Relaxed structures: Sn(100) on In2O3(110) (bixbyite structure)

The metal film is strained to fit the substrate, and the learned potential PET-MAD placed it. DFT then relaxed the substrate's upper half and the film's two nearest planes, with the rest of the film rigid.

The substrate's slab alone (64 In and 96 O atoms), relaxed in r2SCAN+rVV10:
160
Lattice="8.7716 0 0 2.9239 16.5399 0 0 0 35.4835" pbc="T T F"
O 6.474 0.1 5.5
O 3.55 8.37 5.5
O 3.742 2.054 5.559
O 9.59 10.324 5.559
O 8.435 2.392 5.707
O 6.102 5.756 5.714
O 5.511 10.662 5.707
O 3.178 14.026 5.714
In 1.669 1.827 5.794
In 7.517 10.097 5.794
In 7.316 4.133 5.922
In 10.224 8.248 5.914
In 4.392 12.403 5.922
In 7.3 16.518 5.914
O 2.006 6.178 6.046
O 8.055 8.102 6.023
O 7.853 14.448 6.046
O 5.131 16.372 6.023
In 4.131 6.4 6.093
In 9.979 14.67 6.093
In 7.132 1.166 7.237
In 4.208 9.436 7.237
O 8.353 5.175 7.426
O 5.429 13.445 7.426
O 1.941 2.932 7.524
O 6.291 3.176 7.482
In 7.106 6.943 7.495
O 7.789 11.202 7.524
O 3.367 11.446 7.482
In 4.182 15.213 7.495
In 4.176 2.817 7.577
In 10.024 11.087 7.577
O 3.883 4.915 7.729
O 5.048 7.526 7.733
O 9.731 13.185 7.729
O 10.895 15.795 7.733
O 5.008 0.78 7.808
In 1.675 5.075 7.827
O 2.084 9.05 7.808
In 7.523 13.345 7.827
O 7.91 8.266 9.02
O 4.986 16.536 9.02
O 8.08 1.842 9.082
O 5.156 10.112 9.082
In 7.514 3.982 9.168
In 4.59 12.252 9.168
O 2.256 6.555 9.336
O 8.103 14.825 9.336
In 1.457 2.078 9.428
O 6.542 5.849 9.417
In 4.402 6.202 9.388
In 7.304 10.348 9.428
O 3.618 14.119 9.417
In 10.25 14.472 9.388
In 4.179 0.147 9.639
In 10.027 8.417 9.639
O 3.604 2.296 9.661
O 0.834 4.162 9.713
O 9.451 10.566 9.661
O 6.682 12.432 9.713
In 7.118 7.364 10.9
In 4.194 15.634 10.9
O 6.711 3.374 11.035
O 3.786 4.893 11.02
O 3.787 11.644 11.035
O 9.634 13.163 11.02
O 4.91 7.481 11.066
O 10.757 15.751 11.066
In 7.508 1.314 11.177
In 1.66 5.449 11.177
In 4.584 9.584 11.177
In 7.508 13.719 11.177
O 5.421 0.905 11.279
O 0.954 1.244 11.336
O 9.199 7.261 11.34
O 2.497 9.175 11.279
O 6.802 9.514 11.336
O 6.275 15.531 11.34
In 4.584 2.961 11.419
In 10.431 11.231 11.419
O 9.461 4.238 12.645
O 6.537 12.508 12.645
In 4.58 6.062 12.721
O 6.801 6.225 12.682
In 10.428 14.332 12.721
O 3.877 14.495 12.682
O 3.357 1.909 12.915
O 9.205 10.179 12.915
In 4.393 0.001 12.972
In 7.31 4.125 12.992
O 2.493 6.359 13.011
In 1.469 8.271 12.972
In 4.386 12.395 12.992
O 8.341 14.629 13.011
O 7.836 2.024 13.232
In 1.277 2.2 13.238
O 4.912 10.294 13.232
In 7.125 10.47 13.238
O 5.159 4.016 13.294
O 2.235 12.286 13.294
In 1.253 5.303 14.493
In 7.101 13.573 14.493
O 5.442 1.015 14.608
O 4.888 7.039 14.588
O 9.19 7.38 14.648
O 2.518 9.285 14.608
O 10.735 15.309 14.588
O 6.266 15.65 14.648
In 7.11 6.954 14.708
In 4.186 15.224 14.708
In 4.195 2.824 14.766
In 10.043 11.094 14.766
O 0.964 0.797 14.923
O 2.084 3.379 14.934
O 7.912 4.886 14.935
O 6.811 9.067 14.923
O 7.932 11.649 14.934
O 4.989 13.156 14.935
In 7.529 0.892 14.988
In 4.605 9.162 14.988
O 5.058 4.145 16.221
O 2.267 6.028 16.187
O 10.906 12.415 16.221
O 8.115 14.298 16.187
In 1.681 8.144 16.315
In 7.529 16.414 16.315
O 8.134 2.448 16.478
O 5.21 10.718 16.478
O 3.623 1.718 16.621
In 1.497 2.081 16.639
In 4.393 6.211 16.571
O 9.471 9.988 16.621
In 7.345 10.351 16.639
In 10.241 14.481 16.571
O 6.524 6.461 16.749
O 3.601 14.731 16.749
O 6.716 0.005 16.906
In 7.13 4.295 16.88
O 3.792 8.274 16.906
In 4.206 12.565 16.88
In 4.173 3.344 18.049
In 10.021 11.614 18.049
In 7.538 1.372 18.214
O 2.065 3.369 18.191
In 1.688 5.436 18.195
O 9.752 7.514 18.23
In 4.614 9.642 18.214
O 7.912 11.639 18.191
In 7.535 13.706 18.195
O 6.829 15.784 18.23
O 0.737 0.693 18.341
In 7.713 7.217 18.274
O 6.585 8.963 18.341
In 4.789 15.486 18.274
O 8.336 5.19 18.39
O 5.412 13.46 18.39
O 6.17 2.869 18.511
O 3.828 5.439 18.485
O 3.246 11.139 18.511
O 9.675 13.708 18.485

The strained film alone (64 Sn atoms), relaxed in r2SCAN+rVV10:
64
Lattice="8.7716 0 0 2.9239 16.5399 0 0 0 35.4835" pbc="T T F"
Sn 6.224 0.425 20.714
Sn 3.119 1.484 20.714
Sn 8.783 2.492 20.714
Sn 5.677 3.552 20.714
Sn 2.57 4.56 20.714
Sn 8.236 5.619 20.714
Sn 5.128 6.628 20.714
Sn 2.023 7.687 20.714
Sn 7.686 8.695 20.714
Sn 4.581 9.754 20.714
Sn 10.245 10.763 20.714
Sn 7.139 11.822 20.714
Sn 4.031 12.83 20.714
Sn 9.698 13.889 20.714
Sn 6.59 14.897 20.714
Sn 3.484 15.957 20.714
Sn 6.121 0.379 23.655
Sn 3.219 1.532 23.655
Sn 8.68 2.446 23.655
Sn 5.777 3.599 23.655
Sn 2.467 4.514 23.655
Sn 8.335 5.667 23.655
Sn 5.025 6.581 23.655
Sn 2.122 7.734 23.655
Sn 7.583 8.649 23.655
Sn 4.681 9.802 23.655
Sn 10.142 10.716 23.655
Sn 7.239 11.869 23.655
Sn 3.928 12.784 23.655
Sn 9.797 13.937 23.655
Sn 6.487 14.851 23.655
Sn 3.584 16.004 23.655
Sn 6.54 0.695 26.63
Sn 2.794 1.211 26.63
Sn 9.099 2.762 26.63
Sn 5.353 3.279 26.63
Sn 2.886 4.83 26.63
Sn 7.911 5.347 26.63
Sn 5.444 6.897 26.63
Sn 1.698 7.414 26.63
Sn 8.002 8.965 26.63
Sn 4.256 9.482 26.63
Sn 10.561 11.032 26.63
Sn 6.815 11.549 26.63
Sn 4.347 13.1 26.63
Sn 9.373 13.616 26.63
Sn 6.906 15.167 26.63
Sn 3.16 15.684 26.63
Sn 5.901 0.178 29.563
Sn 3.434 1.728 29.563
Sn 8.459 2.245 29.563
Sn 5.992 3.796 29.563
Sn 2.246 4.313 29.563
Sn 8.551 5.863 29.563
Sn 4.804 6.38 29.563
Sn 2.337 7.931 29.563
Sn 7.363 8.448 29.563
Sn 4.896 9.998 29.563
Sn 9.921 10.515 29.563
Sn 7.454 12.066 29.563
Sn 3.708 12.583 29.563
Sn 10.012 14.133 29.563
Sn 6.266 14.65 29.563
Sn 3.799 16.201 29.563
